Relaxed structures from a DFT study of SiH2I adsorbed on Si-terminated tetragonal WSi2(112)

They can include metastable forms and reference structures, such as a clean host or a free molecule. Learned potentials proposed many of the starting structures, and made any amorphous part.

A slab (H2ISi61W24), relaxed in rev-vdW-DF2 with the first 48 atoms held:
88
Lattice="12.8777 0 0 -3.2607 9.6582 0 0 0 25" pbc="T T F"
Si 3.079 3.092 6
Si 9.518 3.092 6
Si -0.154 6.311 6
Si 6.285 6.311 6
Si 3.051 9.531 6
Si 9.49 9.531 6
Si 5.51 2.3 6.67
Si 11.949 2.3 6.67
Si 2.276 5.519 6.67
Si 8.715 5.519 6.67
Si -0.957 8.739 6.67
Si 5.482 8.739 6.67
W 1.479 1.485 7.322
W 7.918 1.485 7.322
W 4.685 4.705 7.322
W 11.124 4.705 7.322
W 1.451 7.924 7.322
W 7.89 7.924 7.322
Si 3.887 0.671 7.973
Si 10.326 0.671 7.973
Si 0.654 3.89 7.973
Si 7.093 3.89 7.973
Si 3.86 7.109 7.973
Si 10.299 7.109 7.973
Si 3.085 3.098 8.643
Si 9.524 3.098 8.643
Si -0.148 6.317 8.643
Si 6.29 6.317 8.643
Si 3.057 9.537 8.643
Si 9.496 9.537 8.643
W 5.493 2.283 9.294
W 11.932 2.283 9.294
W 2.26 5.503 9.294
W 8.699 5.503 9.294
W -0.973 8.722 9.294
W 5.465 8.722 9.294
Si 1.462 1.468 9.946
Si 7.901 1.468 9.946
Si 4.668 4.688 9.946
Si 11.107 4.688 9.946
Si 1.435 7.907 9.946
Si 7.874 7.907 9.946
Si 3.893 0.676 10.616
Si 10.332 0.676 10.616
Si 0.66 3.896 10.616
Si 7.099 3.896 10.616
Si 3.866 7.115 10.616
Si 10.304 7.115 10.616
W 3.078 3.092 11.27
W 9.515 3.089 11.271
W -0.15 6.308 11.268
W 6.285 6.313 11.277
W 3.049 9.528 11.271
W 9.484 9.537 11.262
Si 5.506 2.292 11.877
Si 11.946 2.294 11.872
Si 2.274 5.513 11.879
Si 8.715 5.517 11.873
Si -0.958 8.741 11.875
Si 5.484 8.732 11.88
Si 1.449 1.465 12.772
Si 7.886 1.468 12.766
Si 4.654 4.689 12.765
Si 11.087 4.693 12.786
Si 1.422 7.904 12.756
Si 7.873 7.909 12.776
W 3.918 0.698 13.185
W 10.358 0.699 13.183
W 0.682 3.92 13.175
W 7.12 3.91 13.17
W 3.893 7.136 13.182
W 10.325 7.141 13.156
Si 3.042 3.096 13.885
Si 9.475 3.111 13.886
Si -0.204 6.304 13.894
Si 6.262 6.296 13.889
Si 3.012 9.536 13.884
Si 9.465 9.529 13.88
Si 5.455 2.475 14.376
Si 11.896 2.455 14.371
Si 2.219 5.677 14.385
Si -0.986 8.832 14.37
Si 5.407 8.919 14.38
Si 8.646 5.684 14.467
Si 8.764 5.613 16.811
I 11.071 4.872 17.383
H 8.59 6.967 17.421
H 7.825 4.644 17.454

A slab (H2ISi61W24), relaxed in rev-vdW-DF2 with the first 48 atoms held:
88
Lattice="12.8777 0 0 -3.2607 9.6582 0 0 0 25" pbc="T T F"
Si 3.079 3.092 6
Si 9.518 3.092 6
Si -0.154 6.311 6
Si 6.285 6.311 6
Si 3.051 9.531 6
Si 9.49 9.531 6
Si 5.51 2.3 6.67
Si 11.949 2.3 6.67
Si 2.276 5.519 6.67
Si 8.715 5.519 6.67
Si -0.957 8.739 6.67
Si 5.482 8.739 6.67
W 1.479 1.485 7.322
W 7.918 1.485 7.322
W 4.685 4.705 7.322
W 11.124 4.705 7.322
W 1.451 7.924 7.322
W 7.89 7.924 7.322
Si 3.887 0.671 7.973
Si 10.326 0.671 7.973
Si 0.654 3.89 7.973
Si 7.093 3.89 7.973
Si 3.86 7.109 7.973
Si 10.299 7.109 7.973
Si 3.085 3.098 8.643
Si 9.524 3.098 8.643
Si -0.148 6.317 8.643
Si 6.29 6.317 8.643
Si 3.057 9.537 8.643
Si 9.496 9.537 8.643
W 5.493 2.283 9.294
W 11.932 2.283 9.294
W 2.26 5.503 9.294
W 8.699 5.503 9.294
W -0.973 8.722 9.294
W 5.465 8.722 9.294
Si 1.462 1.468 9.946
Si 7.901 1.468 9.946
Si 4.668 4.688 9.946
Si 11.107 4.688 9.946
Si 1.435 7.907 9.946
Si 7.874 7.907 9.946
Si 3.893 0.676 10.616
Si 10.332 0.676 10.616
Si 0.66 3.896 10.616
Si 7.099 3.896 10.616
Si 3.866 7.115 10.616
Si 10.304 7.115 10.616
W 3.078 3.091 11.274
W 9.514 3.089 11.271
W -0.155 6.311 11.276
W 6.291 6.306 11.264
W 3.045 9.534 11.267
W 9.49 9.529 11.271
Si 5.502 2.299 11.876
Si 11.939 2.299 11.877
Si 2.273 5.519 11.874
Si 8.708 5.517 11.88
Si -0.961 8.737 11.878
Si 5.483 8.739 11.874
Si 1.465 1.454 12.759
Si 7.902 1.453 12.759
Si 4.666 4.688 12.774
Si 11.106 4.674 12.768
Si 1.443 7.891 12.77
Si 7.875 7.891 12.761
W 3.917 0.705 13.187
W 10.355 0.701 13.185
W 0.677 3.917 13.173
W 7.117 3.919 13.175
W 3.889 7.138 13.154
W 10.329 7.139 13.179
Si 3.066 3.065 13.884
Si 9.521 3.053 13.887
Si -0.137 6.257 13.895
Si 6.277 6.264 13.896
Si 3.058 9.477 13.885
Si 9.496 9.486 13.886
Si -0.721 2.216 14.371
Si 5.698 2.219 14.374
Si 8.886 5.449 14.383
Si -0.764 8.653 14.376
Si 5.635 8.656 14.362
Si 2.474 5.431 14.469
Si 2.543 5.435 16.812
H 1.916 4.235 17.446
I 4.954 5.381 17.424
H 1.969 6.679 17.411

A slab (H2ISi61W24), relaxed in rev-vdW-DF2 with the first 48 atoms held:
88
Lattice="12.8777 0 0 -3.2607 9.6582 0 0 0 25" pbc="T T F"
Si 3.079 3.092 6
Si 9.518 3.092 6
Si -0.154 6.311 6
Si 6.285 6.311 6
Si 3.051 9.531 6
Si 9.49 9.531 6
Si 5.51 2.3 6.67
Si 11.949 2.3 6.67
Si 2.276 5.519 6.67
Si 8.715 5.519 6.67
Si -0.957 8.739 6.67
Si 5.482 8.739 6.67
W 1.479 1.485 7.322
W 7.918 1.485 7.322
W 4.685 4.705 7.322
W 11.124 4.705 7.322
W 1.451 7.924 7.322
W 7.89 7.924 7.322
Si 3.887 0.671 7.973
Si 10.326 0.671 7.973
Si 0.654 3.89 7.973
Si 7.093 3.89 7.973
Si 3.86 7.109 7.973
Si 10.299 7.109 7.973
Si 3.085 3.098 8.643
Si 9.524 3.098 8.643
Si -0.148 6.317 8.643
Si 6.29 6.317 8.643
Si 3.057 9.537 8.643
Si 9.496 9.537 8.643
W 5.493 2.283 9.294
W 11.932 2.283 9.294
W 2.26 5.503 9.294
W 8.699 5.503 9.294
W -0.973 8.722 9.294
W 5.465 8.722 9.294
Si 1.462 1.468 9.946
Si 7.901 1.468 9.946
Si 4.668 4.688 9.946
Si 11.107 4.688 9.946
Si 1.435 7.907 9.946
Si 7.874 7.907 9.946
Si 3.893 0.676 10.616
Si 10.332 0.676 10.616
Si 0.66 3.896 10.616
Si 7.099 3.896 10.616
Si 3.866 7.115 10.616
Si 10.304 7.115 10.616
W 3.078 3.091 11.275
W 9.523 3.087 11.263
W -0.154 6.309 11.273
W 6.28 6.313 11.267
W 3.051 9.529 11.271
W 9.486 9.529 11.272
Si 5.508 2.298 11.877
Si 11.939 2.3 11.879
Si 2.273 5.517 11.878
Si 8.716 5.519 11.875
Si -0.968 8.739 11.876
Si 5.475 8.737 11.876
Si 1.463 1.454 12.762
Si 7.896 1.464 12.773
Si 4.678 4.671 12.765
Si 11.108 4.673 12.767
Si 1.442 7.893 12.753
Si 7.872 7.891 12.759
W 3.912 0.701 13.167
W 10.348 0.7 13.179
W 0.686 3.922 13.179
W 7.122 3.916 13.163
W 3.891 7.142 13.183
W 10.328 7.141 13.185
Si 3.098 3.033 13.894
Si 9.518 3.049 13.882
Si -0.147 6.261 13.89
Si 6.291 6.258 13.884
Si 3.031 9.487 13.893
Si 9.493 9.483 13.89
Si -0.724 2.206 14.378
Si 2.489 5.42 14.376
Si 8.862 5.448 14.364
Si -0.718 8.639 14.364
Si 5.661 8.659 14.375
Si 5.723 2.184 14.474
Si 5.762 2.034 16.822
H 7.096 2.433 17.366
H 4.697 2.836 17.5
I 2.177 9.31 17.466

A slab (H2ISi61W24), relaxed in rev-vdW-DF2 with the first 48 atoms held:
88
Lattice="12.8777 0 0 -3.2607 9.6582 0 0 0 25" pbc="T T F"
Si 3.079 3.092 6
Si 9.518 3.092 6
Si -0.154 6.311 6
Si 6.285 6.311 6
Si 3.051 9.531 6
Si 9.49 9.531 6
Si 5.51 2.3 6.67
Si 11.949 2.3 6.67
Si 2.276 5.519 6.67
Si 8.715 5.519 6.67
Si -0.957 8.739 6.67
Si 5.482 8.739 6.67
W 1.479 1.485 7.322
W 7.918 1.485 7.322
W 4.685 4.705 7.322
W 11.124 4.705 7.322
W 1.451 7.924 7.322
W 7.89 7.924 7.322
Si 3.887 0.671 7.973
Si 10.326 0.671 7.973
Si 0.654 3.89 7.973
Si 7.093 3.89 7.973
Si 3.86 7.109 7.973
Si 10.299 7.109 7.973
Si 3.085 3.098 8.643
Si 9.524 3.098 8.643
Si -0.148 6.317 8.643
Si 6.29 6.317 8.643
Si 3.057 9.537 8.643
Si 9.496 9.537 8.643
W 5.493 2.283 9.294
W 11.932 2.283 9.294
W 2.26 5.503 9.294
W 8.699 5.503 9.294
W -0.973 8.722 9.294
W 5.465 8.722 9.294
Si 1.462 1.468 9.946
Si 7.901 1.468 9.946
Si 4.668 4.688 9.946
Si 11.107 4.688 9.946
Si 1.435 7.907 9.946
Si 7.874 7.907 9.946
Si 3.893 0.676 10.616
Si 10.332 0.676 10.616
Si 0.66 3.896 10.616
Si 7.099 3.896 10.616
Si 3.866 7.115 10.616
Si 10.304 7.115 10.616
W 3.073 3.089 11.271
W 9.514 3.091 11.271
W -0.149 6.306 11.266
W 6.284 6.299 11.267
W 3.052 9.534 11.272
W 9.485 9.53 11.273
Si 5.508 2.305 11.88
Si 11.94 2.293 11.876
Si 2.269 5.521 11.878
Si -0.957 8.741 11.868
Si 5.478 8.739 11.876
Si 8.696 5.504 11.961
Si 11.133 4.695 12.688
Si 1.461 1.444 12.751
Si 7.903 1.454 12.781
Si 4.664 4.667 12.769
Si 1.436 7.89 12.769
Si 7.886 7.879 12.761
W 3.908 0.705 13.161
W 10.357 0.701 13.187
W 0.675 3.922 13.183
W 3.885 7.143 13.175
W 10.349 7.143 13.162
W 7.099 3.907 13.256
Si 3.082 3.033 13.883
Si 9.526 3.05 13.864
Si -0.149 6.261 13.889
Si 6.275 6.271 13.866
Si 3.049 9.494 13.876
Si 9.491 9.454 13.897
Si -0.755 8.659 14.343
Si -0.675 2.168 14.368
Si 2.508 5.41 14.375
Si 5.703 8.633 14.378
Si 5.664 2.172 14.499
Si 9.193 5.409 14.575
Si 7.563 4.297 15.789
H 8.259 3.238 16.591
H 6.643 5.089 16.669
I 5.25 1.958 16.992
